Relaxed structures from a DFT study of Cd on Ga's site in GaAl7N8 (Cm)

They can include metastable forms and reference structures, such as a clean host or a free molecule. Learned potentials proposed many of the starting structures, and made any amorphous part.

A periodic cell (Al28CdGa3N32, charge +2, net moment 1 μB), relaxed in HSE06:
64
Lattice="-5.0094 -6.2314 -5.3961 5.0094 -6.2314 5.3961 -5.0098 -6.2314 5.3975" pbc="T T T"
N -4.07 -6.941 -4.052
N -4.069 -5.519 -4.051
Al -5.027 -7.686 -2.535
N -4.399 -9.32 -1.884
Al -7.515 -9.357 -1.809
Al -2.513 -9.352 -1.836
Al -2.524 -6.229 -1.749
N -4.422 -6.229 -1.574
N -7.024 -9.39 0.01
Ga -5.048 -9.352 -0.035
N -1.915 -9.365 -0.007
N -1.941 -6.229 0.037
Ga -0.009 -6.229 0.003
N -1.915 -3.093 -0.007
Al -7.326 -11.01 0.913
N -4.442 -10.903 0.913
Al -2.565 -10.89 0.926
N -4.419 -7.812 0.893
Al -2.541 -7.788 0.917
N 0.612 -7.844 0.902
Al -2.541 -4.67 0.917
N 0.612 -4.614 0.902
Al -5.008 -7.804 2.641
N -6.879 -14.007 2.749
Al -5 -13.994 2.68
N -1.894 -14.012 2.701
N -6.878 -10.914 2.749
Al -5 -10.927 2.68
N -1.894 -10.909 2.701
N -1.894 -7.824 2.672
Al -0.027 -7.814 2.67
N -1.894 -4.634 2.672
Al -0.027 -4.644 2.67
Al -0.018 -11.004 2.861
N -4.264 -6.229 3.277
N 0.61 -9.369 3.512
Al -2.418 -6.229 3.539
N 0.55 -6.229 3.487
Al 2.41 -6.229 3.519
N -4.412 -15.578 3.573
N -4.378 -12.461 3.57
Al -2.492 -12.46 3.617
N -4.412 -9.343 3.573
Al -2.505 -9.332 3.588
Al 2.497 -9.338 3.561
Al -5.131 -15.321 5.214
Al -5.131 -9.599 5.215
N -1.755 -6.229 5.31
Al 0.13 -6.229 5.331
N -1.938 -12.461 5.428
N -2.015 -9.299 5.406
Ga -0.039 -9.337 5.361
N 2.715 -6.229 5.378
Al -0.036 -12.461 5.52
Al -2.503 -14.037 6.3
Al -2.503 -10.884 6.299
N 0.59 -10.878 6.288
N 0.568 -7.786 6.309
Al 2.445 -7.8 6.322
Al -2.317 -7.679 6.309
Al 0.001 -10.885 8.036
N -1.905 -14.017 8.089
N -1.905 -10.904 8.088
Cd -0.26 -12.458 10.45

A periodic cell (Al28CdGa3N32, charge -3), relaxed in HSE06:
64
Lattice="-5.0094 -6.2314 -5.3961 5.0094 -6.2314 5.3961 -5.0098 -6.2314 5.3975" pbc="T T T"
Al -4.99 -7.794 -2.713
N -4.386 -9.357 -1.808
Al -2.497 -9.351 -1.801
N -4.43 -6.232 -1.78
Al -2.528 -6.231 -1.783
Al -2.499 -3.108 -1.801
N -6.812 -12.462 0.002
Al -4.78 -12.457 0.005
N -2.859 -12.441 0.006
Al 0 -9.41 0.016
N -6.965 -9.329 -0.034
Ga -5.041 -9.32 -0.001
N -1.924 -9.344 0.007
N -1.974 -6.231 0.018
Ga -0.021 -6.229 -0.005
N -1.927 -3.12 0.004
Al -0.002 -3.041 0.018
Al -7.435 -10.91 0.915
Al -2.577 -10.894 0.906
N -4.419 -7.757 0.903
Al -2.531 -7.793 0.921
N 0.596 -7.82 0.862
Al -2.528 -4.666 0.92
N 0.598 -4.642 0.861
N -4.503 -10.811 1.012
N 0.768 -10.715 1.035
N 0.804 -1.78 1.063
Al 0.015 -7.812 2.65
Al -5.014 -14.045 2.746
N -1.905 -14.02 2.699
N -1.907 -10.903 2.698
Al 0.016 -10.904 2.678
N -1.86 -7.843 2.676
Al -5.002 -7.742 2.729
N -1.856 -4.615 2.675
Al 0.018 -4.647 2.65
N -6.887 -14.004 2.766
N -6.901 -10.918 2.76
Al -5.027 -10.873 2.753
N -4.147 -6.223 3.269
N 0.516 -6.231 3.441
N -4.414 -15.6 3.617
Al -2.516 -15.577 3.581
N -4.38 -12.459 3.559
Al -2.483 -12.462 3.585
N -4.412 -9.322 3.62
Al -2.514 -9.344 3.585
N 0.624 -9.338 3.574
Al -2.36 -6.228 3.57
Al 2.486 -6.231 3.612
Cd 4.91 -6.26 5.338
N -1.921 -12.461 5.394
Al -0.012 -12.461 5.412
N -1.94 -9.366 5.361
Ga -0.016 -9.365 5.388
Al -2.529 -14.031 6.281
Al -2.525 -10.888 6.284
N 0.594 -10.933 6.292
Al -2.406 -7.789 6.317
Al 2.467 -7.77 6.284
N 0.526 -7.872 6.4
N -1.922 -14.026 8.063
N -1.913 -10.898 8.069
Al 0.015 -10.941 8.11

A periodic cell (Al28CdGa3N32, charge +3), relaxed in DD-RSH-CAM:
64
Lattice="-5.0094 -6.2314 -5.3961 5.0094 -6.2314 5.3961 -5.0098 -6.2314 5.3975" pbc="T T T"
N -3.989 -6.862 -3.989
N -3.988 -5.596 -3.987
Al -5.054 -7.7 -2.483
N -4.402 -9.32 -1.885
Al -2.523 -9.358 -1.844
Al -2.517 -6.229 -1.722
N -4.43 -6.229 -1.567
N -7.009 -9.379 0
N -1.927 -9.361 -0.011
Ga -5.033 -9.338 -0.035
N -1.93 -6.229 0.043
Ga 0.006 -6.229 0.014
N -1.927 -3.097 -0.011
Al -7.234 -10.992 0.884
N -4.458 -10.905 0.906
Al -2.58 -10.887 0.922
N -4.417 -7.804 0.9
Al -2.545 -7.78 0.923
N 0.613 -7.844 0.902
Al -2.545 -4.679 0.922
N 0.613 -4.614 0.903
Al -5.011 -7.806 2.639
N -6.901 -14.001 2.737
Al -5.004 -13.985 2.671
N -1.899 -14.011 2.692
N -6.901 -10.92 2.736
Al -5.004 -10.936 2.672
N -1.899 -10.91 2.692
N -1.9 -7.827 2.674
Al -0.032 -7.818 2.665
N -1.899 -4.631 2.674
Al -0.032 -4.641 2.665
Al -0.045 -10.989 2.913
N -4.266 -6.229 3.296
N 0.607 -9.368 3.512
Al -2.419 -6.229 3.529
N 0.545 -6.229 3.48
Al 2.398 -6.229 3.505
N -4.424 -15.567 3.568
Al -2.515 -15.589 3.589
N -4.391 -12.461 3.566
Al -2.509 -12.46 3.613
N -4.425 -9.354 3.568
Al -2.515 -9.332 3.588
Al 2.486 -9.331 3.552
Al -5.16 -15.265 5.19
Al -5.161 -9.657 5.189
N -1.744 -6.229 5.293
Al 0.14 -6.229 5.316
N -1.94 -12.46 5.418
Ga -0.024 -9.351 5.361
N -2.001 -9.31 5.396
N 2.711 -6.229 5.378
Al -0.039 -12.46 5.533
Al -2.505 -14.035 6.296
Al -2.505 -10.886 6.296
N 0.593 -10.885 6.296
N 0.552 -7.784 6.302
Al 2.43 -7.802 6.318
Al -2.224 -7.697 6.281
Al -0.002 -10.883 8.036
N -1.906 -14.016 8.086
N -1.906 -10.904 8.086
Cd -0.28 -12.462 10.448

A periodic cell (Al28CdGa3N32, charge +2, net moment 1 μB), relaxed in DD-RSH-CAM:
64
Lattice="-5.0094 -6.2314 -5.3961 5.0094 -6.2314 5.3961 -5.0098 -6.2314 5.3975" pbc="T T T"
N -4.061 -6.938 -4.038
N -4.06 -5.521 -4.038
Al -5.026 -7.683 -2.531
N -4.399 -9.319 -1.886
Al -7.515 -9.358 -1.808
Al -2.514 -9.351 -1.84
Al -2.523 -6.229 -1.749
N -4.423 -6.229 -1.57
N -7.024 -9.392 0.01
Ga -5.045 -9.352 -0.033
N -1.918 -9.362 -0.01
N -1.943 -6.229 0.037
Ga -0.007 -6.229 0.003
N -1.917 -3.096 -0.01
Al -7.323 -11.013 0.916
N -4.439 -10.907 0.913
Al -2.565 -10.892 0.923
N -4.42 -7.808 0.896
Al -2.544 -7.786 0.918
N 0.61 -7.845 0.9
Al -2.544 -4.672 0.918
N 0.61 -4.612 0.9
Al -5.008 -7.803 2.64
N -6.873 -14.007 2.75
Al -4.997 -13.992 2.676
N -1.893 -14.011 2.701
N -6.872 -10.914 2.75
Al -4.997 -10.929 2.677
N -1.893 -10.91 2.7
N -1.895 -7.823 2.672
Al -0.028 -7.816 2.669
N -1.895 -4.635 2.672
Al -0.028 -4.643 2.669
Al -0.016 -11.007 2.865
N -4.267 -6.229 3.276
N 0.61 -9.371 3.51
Al -2.422 -6.229 3.54
N 0.55 -6.229 3.485
Al 2.408 -6.229 3.519
N -4.413 -15.576 3.572
N -4.376 -12.461 3.567
Al -2.492 -12.46 3.616
N -4.413 -9.345 3.572
Al -2.506 -9.332 3.588
Al 2.496 -9.339 3.556
Al -5.14 -15.303 5.203
Al -5.14 -9.617 5.203
N -1.755 -6.229 5.312
Al 0.13 -6.229 5.33
N -1.94 -12.461 5.428
N -2.014 -9.298 5.406
Ga -0.035 -9.338 5.363
N 2.713 -6.229 5.374
Al -0.036 -12.461 5.521
Al -2.506 -14.039 6.299
Al -2.506 -10.882 6.299
N 0.589 -10.882 6.292
N 0.57 -7.783 6.309
Al 2.445 -7.798 6.319
Al -2.314 -7.677 6.312
Al 0.001 -10.887 8.036
N -1.906 -14.017 8.088
N -1.906 -10.904 8.087
Cd -0.254 -12.458 10.459

A periodic cell (Al28CdGa3N32, net moment 1 μB), relaxed in DD-RSH-CAM:
64
Lattice="-5.0094 -6.2314 -5.3961 5.0094 -6.2314 5.3961 -5.0098 -6.2314 5.3975" pbc="T T T"
Al -4.991 -7.814 -2.676
N -4.371 -9.366 -1.821
Al -2.483 -9.346 -1.81
N -4.408 -6.231 -1.805
Al -2.502 -6.227 -1.802
Al -2.463 -3.098 -1.799
N -6.912 -12.457 -0.002
N -2.169 -12.435 0
N -6.948 -9.332 -0.011
Ga -5.002 -9.341 -0.011
N -1.899 -9.346 -0.001
Al -4.987 -6.225 0
N -1.947 -6.224 -0.002
N -1.886 -3.094 0.004
Al -7.402 -10.891 0.915
N -4.436 -10.916 0.94
Al -2.546 -10.883 0.915
N -4.384 -7.764 0.886
Al -2.497 -7.783 0.9
N 0.629 -7.813 0.911
Al -2.493 -4.656 0.896
N 0.629 -4.666 0.914
N 0.714 -10.664 1.042
N 0.702 -1.732 1.027
N -6.883 -14.009 2.721
Al -4.998 -14.007 2.701
N -1.889 -14.021 2.7
N -6.883 -10.901 2.722
Al -4.99 -10.895 2.723
N -1.896 -10.895 2.702
Al -4.984 -7.776 2.662
N -1.874 -7.801 2.684
Al 0.011 -7.793 2.687
Al 0.012 -4.663 2.688
N -1.875 -4.643 2.683
Al -0.01 -10.888 2.776
N -4.293 -6.209 3.352
N -4.41 -15.575 3.584
Al -2.503 -15.575 3.586
N -4.368 -12.458 3.559
Al -2.475 -12.465 3.595
N -4.406 -9.328 3.6
Al -2.504 -9.332 3.593
N 0.65 -9.327 3.56
Al -2.453 -6.22 3.557
N 0.565 -6.231 3.57
Al 2.465 -6.217 3.576
Cd -5.036 -6.293 5.338
Al -5.023 -15.516 5.354
Ga -5.007 -12.455 5.386
N -1.885 -12.462 5.395
Al -4.983 -9.361 5.413
N -1.935 -9.354 5.383
Ga 0.002 -9.334 5.387
Al 0.035 -6.228 5.394
Al -2.485 -14.012 6.298
Al -2.491 -10.906 6.291
N 0.626 -10.912 6.275
Al -2.467 -7.803 6.316
N 0.593 -7.764 6.325
Al 2.482 -7.784 6.309
Al 0.018 -10.896 8.049
N -1.885 -14.001 8.093
N -1.891 -10.903 8.086

A periodic cell (Al28CdGa3N32, charge -1), relaxed in DD-RSH-CAM:
64
Lattice="-5.0094 -6.2314 -5.3961 5.0094 -6.2314 5.3961 -5.0098 -6.2314 5.3975" pbc="T T T"
Al -4.99 -7.817 -2.685
N -4.372 -9.37 -1.816
Al -2.48 -9.353 -1.797
N -4.415 -6.23 -1.805
Al -2.512 -6.23 -1.803
Al -2.48 -3.106 -1.797
N -6.908 -12.461 0.003
Al -4.975 -12.461 0.006
Ga -5.016 -9.353 -0.006
N -1.897 -9.351 0.006
N -6.953 -9.334 -0.012
Al -4.992 -6.23 -0.003
N -1.958 -6.23 0
N -1.896 -3.108 0.006
Al -7.496 -10.887 0.919
N -4.429 -10.918 0.944
Al -2.536 -10.899 0.908
N -4.391 -7.773 0.886
Al -2.502 -7.795 0.901
N 0.62 -7.79 0.909
Al -2.502 -4.664 0.901
N 0.62 -4.669 0.909
N 0.691 -10.706 1.022
N 0.691 -1.753 1.022
N -6.892 -14.015 2.725
Al -5.005 -14.02 2.716
N -1.895 -14.024 2.7
N -6.892 -10.907 2.725
Al -5.005 -10.902 2.716
N -1.894 -10.898 2.7
Al 0.019 -10.874 2.711
Al -4.991 -7.781 2.669
N -1.879 -7.809 2.687
Al 0.009 -7.794 2.686
Al 0.009 -4.665 2.686
N -1.879 -4.65 2.687
N -4.3 -6.23 3.35
N -4.412 -15.583 3.597
Al -2.508 -15.579 3.59
N -4.372 -12.461 3.558
Al -2.474 -12.461 3.59
N -4.413 -9.34 3.597
Al -2.508 -9.344 3.59
N 0.637 -9.32 3.58
Al -2.464 -6.23 3.568
N 0.559 -6.23 3.57
Al 2.462 -6.23 3.583
Al -4.988 -15.565 5.415
Ga -5.013 -12.461 5.389
N -1.891 -12.461 5.394
Al -4.988 -9.358 5.415
N -1.944 -9.357 5.384
Ga -0.006 -9.338 5.389
N 2.816 -6.23 5.39
Cd 4.994 -6.23 5.382
Al -2.5 -14.015 6.294
Al -2.5 -10.907 6.293
N 0.618 -10.918 6.282
Al -2.486 -7.803 6.315
N 0.58 -7.774 6.34
Al 2.474 -7.791 6.304
N -1.895 -14.012 8.089
N -1.896 -10.91 8.089
Al 0.018 -10.91 8.065

A periodic cell (Al28CdGa3N32, net moment 1 μB), relaxed in DD-RSH-CAM:
64
Lattice="-5.0094 -6.2314 -5.3961 5.0094 -6.2314 5.3961 -5.0098 -6.2314 5.3975" pbc="T T T"
Al -4.992 -7.817 -2.671
Al -7.515 -9.356 -1.798
N -4.369 -9.37 -1.818
Al -2.479 -9.35 -1.8
N -4.411 -6.23 -1.808
Al -2.507 -6.23 -1.805
Al -2.479 -3.11 -1.8
N -6.931 -12.461 0.002
Al -5.012 -12.462 0.004
Ga -5.008 -9.354 -0.011
N -6.949 -9.343 -0.007
N -1.891 -9.344 0.003
Al -4.987 -6.23 -0.004
N -1.952 -6.23 -0.006
N -1.891 -3.116 0.003
Al -7.499 -10.88 0.925
N -4.406 -10.935 0.932
Al -2.525 -10.839 0.943
N -4.386 -7.777 0.884
Al -2.498 -7.785 0.897
N 0.626 -7.788 0.912
Al -2.498 -4.675 0.897
N 0.626 -4.672 0.912
N 0.666 -10.703 1.021
N 0.666 -1.757 1.021
N -6.89 -14.017 2.717
Al -4.998 -14.014 2.717
N -1.892 -14.029 2.709
N -6.89 -10.906 2.717
Al -4.998 -10.909 2.717
N -1.892 -10.893 2.709
Al 0.017 -10.875 2.725
Al -4.992 -7.794 2.658
N -1.878 -7.802 2.687
Al 0.014 -7.799 2.686
N -1.878 -4.658 2.687
Al 0.014 -4.661 2.686
N -4.325 -6.23 3.343
Al 2.468 -6.23 3.514
N -4.41 -15.581 3.593
N -4.37 -12.461 3.56
Al -2.475 -12.461 3.595
N -4.41 -9.342 3.593
Al -2.506 -9.335 3.598
N 0.64 -9.322 3.579
Al -2.469 -6.23 3.557
N 0.578 -6.23 3.588
Al -4.988 -15.548 5.408
Ga -5.009 -12.461 5.389
N -1.886 -12.461 5.394
Al -4.988 -9.375 5.408
N -1.94 -9.348 5.389
Ga 0.002 -9.337 5.385
Cd -4.913 -6.23 5.382
N 2.807 -6.23 5.393
Al -2.495 -14.016 6.285
Al -2.495 -10.906 6.285
N 0.623 -10.914 6.28
Al 2.485 -7.852 6.34
Al -2.49 -7.811 6.321
N 0.603 -7.756 6.329
N -1.892 -14.016 8.084
N -1.892 -10.906 8.084
Al 0.017 -10.898 8.054

A periodic cell (Al28CdGa3N32, charge +1, net moment 2 μB), relaxed in DD-RSH-CAM:
64
Lattice="-5.0094 -6.2314 -5.3961 5.0094 -6.2314 5.3961 -5.0098 -6.2314 5.3975" pbc="T T T"
Al -5.021 -7.806 -2.623
Al -7.522 -9.36 -1.797
N -4.373 -9.364 -1.827
Al -2.482 -9.351 -1.805
N -4.414 -6.23 -1.802
Al -2.508 -6.23 -1.798
Al -2.482 -3.108 -1.804
N -2.164 -12.461 0.016
Ga -5.01 -9.353 -0.011
N -1.902 -9.353 0.002
N -6.959 -9.347 -0.002
Al -4.994 -6.23 0.003
N -1.952 -6.23 -0.001
N -1.902 -3.106 0.002
Al -7.443 -10.892 0.927
N -4.418 -10.934 0.931
Al -2.539 -10.849 0.949
N -4.39 -7.777 0.878
Al -2.502 -7.786 0.898
N 0.625 -7.81 0.918
Al -2.502 -4.673 0.898
N 0.625 -4.65 0.918
N 0.673 -10.705 1.042
N 0.673 -1.754 1.042
Al -4.997 -7.797 2.644
N -6.891 -14.015 2.719
Al -4.998 -14.013 2.717
N -1.902 -14.028 2.716
N -6.891 -10.908 2.719
Al -4.998 -10.91 2.717
N -1.902 -10.894 2.715
N -1.88 -7.805 2.685
Al 0.008 -7.799 2.692
N -1.88 -4.654 2.685
Al 0.008 -4.661 2.692
Al -0.012 -10.885 2.774
N -4.314 -6.23 3.331
Al -2.461 -6.229 3.541
Al 2.473 -6.23 3.526
N -4.416 -15.586 3.593
N -4.378 -12.461 3.566
Al -2.488 -12.461 3.605
N -4.416 -9.336 3.593
Al -2.512 -9.331 3.599
N 0.637 -9.327 3.57
N 0.582 -6.23 3.587
Cd -4.942 -6.23 5.318
Al -5.024 -15.529 5.373
Ga -5.016 -12.461 5.39
N -1.892 -12.461 5.4
Al -5.024 -9.393 5.373
N -1.949 -9.344 5.394
Ga -0.001 -9.338 5.385
N -1.929 -6.23 5.39
Al 0.005 -6.23 5.395
Al -2.492 -14.017 6.291
Al -2.492 -10.906 6.291
N 0.62 -10.914 6.274
Al -2.433 -7.799 6.324
N 0.591 -7.757 6.327
Al 2.471 -7.842 6.345
Al 0.012 -10.894 8.04
N -1.893 -14.015 8.088
N -1.893 -10.907 8.088

A periodic cell (Al28CdGa3N32, charge -3), relaxed in DD-RSH-CAM:
64
Lattice="-5.0094 -6.2314 -5.3961 5.0094 -6.2314 5.3961 -5.0098 -6.2314 5.3975" pbc="T T T"
Al -4.987 -7.8 -2.709
N -4.384 -9.362 -1.808
Al -2.497 -9.352 -1.798
N -4.426 -6.23 -1.787
Al -2.524 -6.231 -1.782
Al -2.499 -3.107 -1.799
N -6.817 -12.462 0.004
Al -4.77 -12.456 0.011
N -2.854 -12.442 0.005
Al 0.006 -9.405 0.016
N -6.963 -9.327 -0.034
Ga -5.038 -9.319 -0.001
N -1.922 -9.347 0.012
N -1.971 -6.232 0.017
Ga -0.017 -6.229 -0.005
N -1.926 -3.119 0.009
Al 0.003 -3.045 0.019
Al -7.438 -10.904 0.915
Al -2.587 -10.896 0.908
N -4.42 -7.755 0.902
Al -2.532 -7.791 0.919
N 0.596 -7.819 0.867
Al -2.53 -4.67 0.918
N 0.597 -4.643 0.868
N -4.506 -10.808 1.014
N 0.767 -10.711 1.037
N 0.801 -1.782 1.066
Al -5.014 -14.042 2.745
N -1.903 -14.02 2.7
N -1.905 -10.9 2.697
Al 0.018 -10.896 2.68
N -1.862 -7.843 2.675
Al 0.012 -7.811 2.651
Al -5.002 -7.741 2.726
N -1.859 -4.615 2.675
Al 0.014 -4.649 2.653
N -6.886 -14.007 2.766
N -6.9 -10.916 2.759
Al -5.026 -10.876 2.752
N -4.148 -6.223 3.264
N 0.513 -6.231 3.444
N -4.415 -15.6 3.613
Al -2.516 -15.577 3.583
N -4.379 -12.459 3.559
Al -2.484 -12.46 3.58
N -4.414 -9.322 3.617
Al -2.515 -9.345 3.588
N 0.626 -9.333 3.574
Al -2.365 -6.229 3.568
Al 2.482 -6.231 3.611
Cd 4.914 -6.259 5.336
N -1.915 -12.46 5.39
Al -0.005 -12.461 5.407
N -1.938 -9.368 5.361
Ga -0.015 -9.366 5.388
Al -2.53 -14.03 6.278
Al -2.528 -10.889 6.28
N 0.593 -10.934 6.291
Al -2.41 -7.795 6.317
Al 2.458 -7.77 6.287
N 0.522 -7.873 6.401
N -1.924 -14.028 8.06
N -1.917 -10.897 8.066
Al 0.015 -10.943 8.106
